Relaxed structures from a DFT study of Ru on Al's site in RuAl (Pm-3m)

They can include metastable forms and reference structures, such as a clean host or a free molecule. Learned potentials proposed many of the starting structures, and made any amorphous part.

A periodic cell (Al63Ru65, net moment 2.1 μB), relaxed in PBEsol:
128
Lattice="11.9032 0 0 0 11.9032 0 0 0 11.9032" pbc="T T T"
Ru 5.955 5.955 0.002
Ru 8.924 5.955 0.002
Ru 5.955 8.924 0.002
Ru 8.924 8.924 0.002
Ru 1.488 1.488 1.488
Al 4.463 1.488 1.488
Al 7.44 1.488 1.488
Al 10.416 1.488 1.488
Al 1.488 4.463 1.488
Al 4.471 4.471 1.488
Al 7.44 4.457 1.488
Al 10.408 4.471 1.488
Al 1.488 7.44 1.488
Al 4.457 7.44 1.488
Al 7.44 7.44 1.488
Al 10.422 7.44 1.488
Al 1.488 10.416 1.488
Al 4.471 10.408 1.488
Al 7.44 10.422 1.488
Al 10.408 10.408 1.488
Ru 2.983 2.983 2.983
Ru 5.943 2.978 2.978
Ru 8.936 2.978 2.978
Ru 11.896 2.983 2.983
Ru 2.978 5.943 2.978
Ru 11.901 5.943 2.978
Ru 5.955 5.955 2.974
Ru 8.924 5.955 2.974
Ru 2.978 8.936 2.978
Ru 5.955 8.924 2.974
Ru 8.924 8.924 2.974
Ru 11.901 8.936 2.978
Ru 2.983 11.896 2.983
Ru 5.943 11.901 2.978
Ru 8.936 11.901 2.978
Ru 11.896 11.896 2.983
Al 1.488 1.488 4.463
Al 4.471 1.488 4.471
Al 7.44 1.488 4.457
Al 10.408 1.488 4.471
Al 1.488 4.471 4.471
Al 4.482 4.482 4.482
Al 7.44 4.464 4.464
Al 10.397 4.482 4.482
Al 1.488 7.44 4.457
Al 4.464 7.44 4.464
Al 7.44 7.44 4.462
Al 10.415 7.44 4.464
Al 1.488 10.408 4.471
Al 4.482 10.397 4.482
Al 7.44 10.415 4.464
Al 10.397 10.397 4.482
Ru 2.978 2.978 5.943
Ru 11.901 2.978 5.943
Ru 2.978 11.901 5.943
Ru 11.901 11.901 5.943
Ru 5.955 0.002 5.955
Ru 8.924 0.002 5.955
Ru 5.955 2.974 5.955
Ru 8.924 2.974 5.955
Ru 0.002 5.955 5.955
Ru 2.974 5.955 5.955
Ru 5.956 5.956 5.956
Ru 8.923 5.956 5.956
Ru 0.002 8.924 5.955
Ru 2.974 8.924 5.955
Ru 5.956 8.923 5.956
Ru 8.923 8.923 5.956
Al 1.488 1.488 7.44
Al 4.457 1.488 7.44
Al 7.44 1.488 7.44
Al 10.422 1.488 7.44
Al 1.488 4.457 7.44
Al 4.464 4.464 7.44
Al 7.44 4.462 7.44
Al 10.415 4.464 7.44
Al 1.488 7.44 7.44
Al 4.462 7.44 7.44
Al 7.44 7.44 7.44
Al 10.417 7.44 7.44
Al 1.488 10.422 7.44
Al 4.464 10.415 7.44
Al 7.44 10.417 7.44
Al 10.415 10.415 7.44
Ru 5.955 0.002 8.924
Ru 8.924 0.002 8.924
Ru 2.978 2.978 8.936
Ru 5.955 2.974 8.924
Ru 8.924 2.974 8.924
Ru 11.901 2.978 8.936
Ru 0.002 5.955 8.924
Ru 2.974 5.955 8.924
Ru 5.956 5.956 8.923
Ru 8.923 5.956 8.923
Ru 0.002 8.924 8.924
Ru 2.974 8.924 8.924
Ru 5.956 8.923 8.923
Ru 8.923 8.923 8.923
Ru 2.978 11.901 8.936
Ru 11.901 11.901 8.936
Al 1.488 1.488 10.416
Al 4.471 1.488 10.408
Al 7.44 1.488 10.422
Al 10.408 1.488 10.408
Al 1.488 4.471 10.408
Al 4.482 4.482 10.397
Al 7.44 4.464 10.415
Al 10.397 4.482 10.397
Al 1.488 7.44 10.422
Al 4.464 7.44 10.415
Al 7.44 7.44 10.417
Al 10.415 7.44 10.415
Al 1.488 10.408 10.408
Al 4.482 10.397 10.397
Al 7.44 10.415 10.415
Al 10.397 10.397 10.397
Ru 2.983 2.983 11.896
Ru 5.943 2.978 11.901
Ru 8.936 2.978 11.901
Ru 11.896 2.983 11.896
Ru 2.978 5.943 11.901
Ru 11.901 5.943 11.901
Ru 2.978 8.936 11.901
Ru 11.901 8.936 11.901
Ru 2.983 11.896 11.896
Ru 5.943 11.901 11.901
Ru 8.936 11.901 11.901
Ru 11.896 11.896 11.896

A periodic cell (Al63Ru65, net moment 3.2 μB), relaxed in r2SCAN:
128
Lattice="11.9307 0 0 0 11.9307 0 0 0 11.9307" pbc="T T T"
Ru 5.968 5.968 0.002
Ru 8.945 5.968 0.002
Ru 5.968 8.945 0.002
Ru 8.945 8.945 0.002
Ru 1.491 1.491 1.491
Al 4.479 1.491 1.491
Al 7.457 1.491 1.491
Al 10.434 1.491 1.491
Al 1.491 4.479 1.491
Al 4.481 4.481 1.491
Al 7.457 4.468 1.491
Al 10.432 4.481 1.491
Al 1.491 7.457 1.491
Al 4.468 7.457 1.491
Al 7.457 7.457 1.491
Al 10.445 7.457 1.491
Al 1.491 10.434 1.491
Al 4.481 10.432 1.491
Al 7.457 10.445 1.491
Al 10.432 10.432 1.491
Ru 2.989 2.989 2.989
Ru 5.958 2.985 2.985
Ru 8.955 2.985 2.985
Ru 11.924 2.989 2.989
Ru 2.985 5.958 2.985
Ru 5.968 5.968 2.981
Ru 8.945 5.968 2.981
Ru 11.928 5.958 2.985
Ru 5.968 8.945 2.981
Ru 8.945 8.945 2.981
Ru 2.985 8.955 2.985
Ru 11.928 8.955 2.985
Ru 2.989 11.924 2.989
Ru 5.958 11.928 2.985
Ru 8.955 11.928 2.985
Ru 11.924 11.924 2.989
Al 1.491 1.491 4.479
Al 4.481 1.491 4.481
Al 7.457 1.491 4.468
Al 10.432 1.491 4.481
Al 1.491 4.481 4.481
Al 4.493 4.493 4.493
Al 7.457 4.474 4.474
Al 10.42 4.493 4.493
Al 1.491 7.457 4.468
Al 4.474 7.457 4.474
Al 7.457 7.457 4.472
Al 10.439 7.457 4.474
Al 1.491 10.432 4.481
Al 4.493 10.42 4.493
Al 7.457 10.439 4.474
Al 10.42 10.42 4.493
Ru 5.968 0.002 5.968
Ru 8.945 0.002 5.968
Ru 2.985 2.985 5.958
Ru 5.968 2.981 5.968
Ru 8.945 2.981 5.968
Ru 11.928 2.985 5.958
Ru 0.002 5.968 5.968
Ru 2.981 5.968 5.968
Ru 5.97 5.97 5.97
Ru 8.943 5.97 5.97
Ru 0.002 8.945 5.968
Ru 2.981 8.945 5.968
Ru 5.97 8.943 5.97
Ru 8.943 8.943 5.97
Ru 2.985 11.928 5.958
Ru 11.928 11.928 5.958
Al 1.491 1.491 7.457
Al 4.468 1.491 7.457
Al 7.457 1.491 7.457
Al 10.445 1.491 7.457
Al 1.491 4.468 7.457
Al 4.474 4.474 7.457
Al 7.457 4.472 7.457
Al 10.439 4.474 7.457
Al 1.491 7.457 7.457
Al 4.472 7.457 7.457
Al 7.457 7.457 7.457
Al 10.441 7.457 7.457
Al 1.491 10.445 7.457
Al 4.474 10.439 7.457
Al 7.457 10.441 7.457
Al 10.439 10.439 7.457
Ru 5.968 0.002 8.945
Ru 8.945 0.002 8.945
Ru 5.968 2.981 8.945
Ru 8.945 2.981 8.945
Ru 0.002 5.968 8.945
Ru 2.981 5.968 8.945
Ru 5.97 5.97 8.943
Ru 8.943 5.97 8.943
Ru 0.002 8.945 8.945
Ru 2.981 8.945 8.945
Ru 5.97 8.943 8.943
Ru 8.943 8.943 8.943
Ru 2.985 2.985 8.955
Ru 11.928 2.985 8.955
Ru 2.985 11.928 8.955
Ru 11.928 11.928 8.955
Al 1.491 1.491 10.434
Al 4.481 1.491 10.432
Al 7.457 1.491 10.445
Al 10.432 1.491 10.432
Al 1.491 4.481 10.432
Al 4.493 4.493 10.42
Al 7.457 4.474 10.439
Al 10.42 4.493 10.42
Al 1.491 7.457 10.445
Al 4.474 7.457 10.439
Al 7.457 7.457 10.441
Al 10.439 7.457 10.439
Al 1.491 10.432 10.432
Al 4.493 10.42 10.42
Al 7.457 10.439 10.439
Al 10.42 10.42 10.42
Ru 2.989 2.989 11.924
Ru 5.958 2.985 11.928
Ru 8.955 2.985 11.928
Ru 11.924 2.989 11.924
Ru 2.985 5.958 11.928
Ru 11.928 5.958 11.928
Ru 2.985 8.955 11.928
Ru 11.928 8.955 11.928
Ru 2.989 11.924 11.924
Ru 5.958 11.928 11.928
Ru 8.955 11.928 11.928
Ru 11.924 11.924 11.924

A periodic cell (Al63Ru65, net moment 2.3 μB), relaxed in RPBE:
128
Lattice="12.0847 0 0 0 12.0847 0 0 0 12.0847" pbc="T T T"
Ru 6.045 6.045 0.002
Ru 9.061 6.045 0.002
Ru 6.045 9.061 0.002
Ru 9.061 9.061 0.002
Ru 1.511 1.511 1.511
Al 4.531 1.511 1.511
Al 7.553 1.511 1.511
Al 10.575 1.511 1.511
Al 1.511 4.531 1.511
Al 4.54 4.54 1.511
Al 7.553 4.526 1.511
Al 10.566 4.54 1.511
Al 1.511 7.553 1.511
Al 4.526 7.553 1.511
Al 7.553 7.553 1.511
Al 10.58 7.553 1.511
Al 1.511 10.575 1.511
Al 4.54 10.566 1.511
Al 7.553 10.58 1.511
Al 10.566 10.566 1.511
Ru 3.029 3.029 3.029
Ru 6.034 3.024 3.024
Ru 9.072 3.024 3.024
Ru 12.077 3.029 3.029
Ru 3.024 6.034 3.024
Ru 6.045 6.045 3.019
Ru 9.061 6.045 3.019
Ru 12.082 6.034 3.024
Ru 3.024 9.072 3.024
Ru 6.045 9.061 3.019
Ru 9.061 9.061 3.019
Ru 12.082 9.072 3.024
Ru 3.029 12.077 3.029
Ru 6.034 12.082 3.024
Ru 9.072 12.082 3.024
Ru 12.077 12.077 3.029
Al 1.511 1.511 4.531
Al 4.54 1.511 4.54
Al 7.553 1.511 4.526
Al 10.566 1.511 4.54
Al 1.511 4.54 4.54
Al 7.553 4.532 4.532
Al 1.511 7.553 4.526
Al 4.532 7.553 4.532
Al 7.553 7.553 4.53
Al 10.574 7.553 4.532
Al 1.511 10.566 4.54
Al 7.553 10.574 4.532
Al 4.551 4.551 4.551
Al 10.555 4.551 4.551
Al 4.551 10.555 4.551
Al 10.555 10.555 4.551
Ru 6.045 0.002 6.045
Ru 9.061 0.002 6.045
Ru 3.024 3.024 6.034
Ru 6.045 3.019 6.045
Ru 9.061 3.019 6.045
Ru 12.082 3.024 6.034
Ru 0.002 6.045 6.045
Ru 3.019 6.045 6.045
Ru 6.047 6.047 6.047
Ru 9.059 6.047 6.047
Ru 0.002 9.061 6.045
Ru 3.019 9.061 6.045
Ru 6.047 9.059 6.047
Ru 9.059 9.059 6.047
Ru 3.024 12.082 6.034
Ru 12.082 12.082 6.034
Al 1.511 1.511 7.553
Al 4.526 1.511 7.553
Al 7.553 1.511 7.553
Al 10.58 1.511 7.553
Al 1.511 4.526 7.553
Al 4.532 4.532 7.553
Al 7.553 4.53 7.553
Al 10.574 4.532 7.553
Al 1.511 7.553 7.553
Al 4.53 7.553 7.553
Al 7.553 7.553 7.553
Al 10.576 7.553 7.553
Al 1.511 10.58 7.553
Al 4.532 10.574 7.553
Al 7.553 10.576 7.553
Al 10.574 10.574 7.553
Ru 6.045 0.002 9.061
Ru 9.061 0.002 9.061
Ru 3.024 3.024 9.072
Ru 6.045 3.019 9.061
Ru 9.061 3.019 9.061
Ru 12.082 3.024 9.072
Ru 0.002 6.045 9.061
Ru 3.019 6.045 9.061
Ru 6.047 6.047 9.059
Ru 9.059 6.047 9.059
Ru 0.002 9.061 9.061
Ru 3.019 9.061 9.061
Ru 6.047 9.059 9.059
Ru 9.059 9.059 9.059
Ru 3.024 12.082 9.072
Ru 12.082 12.082 9.072
Al 1.511 1.511 10.575
Al 4.54 1.511 10.566
Al 7.553 1.511 10.58
Al 10.566 1.511 10.566
Al 1.511 4.54 10.566
Al 7.553 4.532 10.574
Al 4.551 4.551 10.555
Al 10.555 4.551 10.555
Al 1.511 7.553 10.58
Al 4.532 7.553 10.574
Al 7.553 7.553 10.576
Al 10.574 7.553 10.574
Al 1.511 10.566 10.566
Al 4.551 10.555 10.555
Al 7.553 10.574 10.574
Al 10.555 10.555 10.555
Ru 3.029 3.029 12.077
Ru 6.034 3.024 12.082
Ru 9.072 3.024 12.082
Ru 12.077 3.029 12.077
Ru 3.024 6.034 12.082
Ru 12.082 6.034 12.082
Ru 3.024 9.072 12.082
Ru 12.082 9.072 12.082
Ru 3.029 12.077 12.077
Ru 6.034 12.082 12.082
Ru 9.072 12.082 12.082
Ru 12.077 12.077 12.077
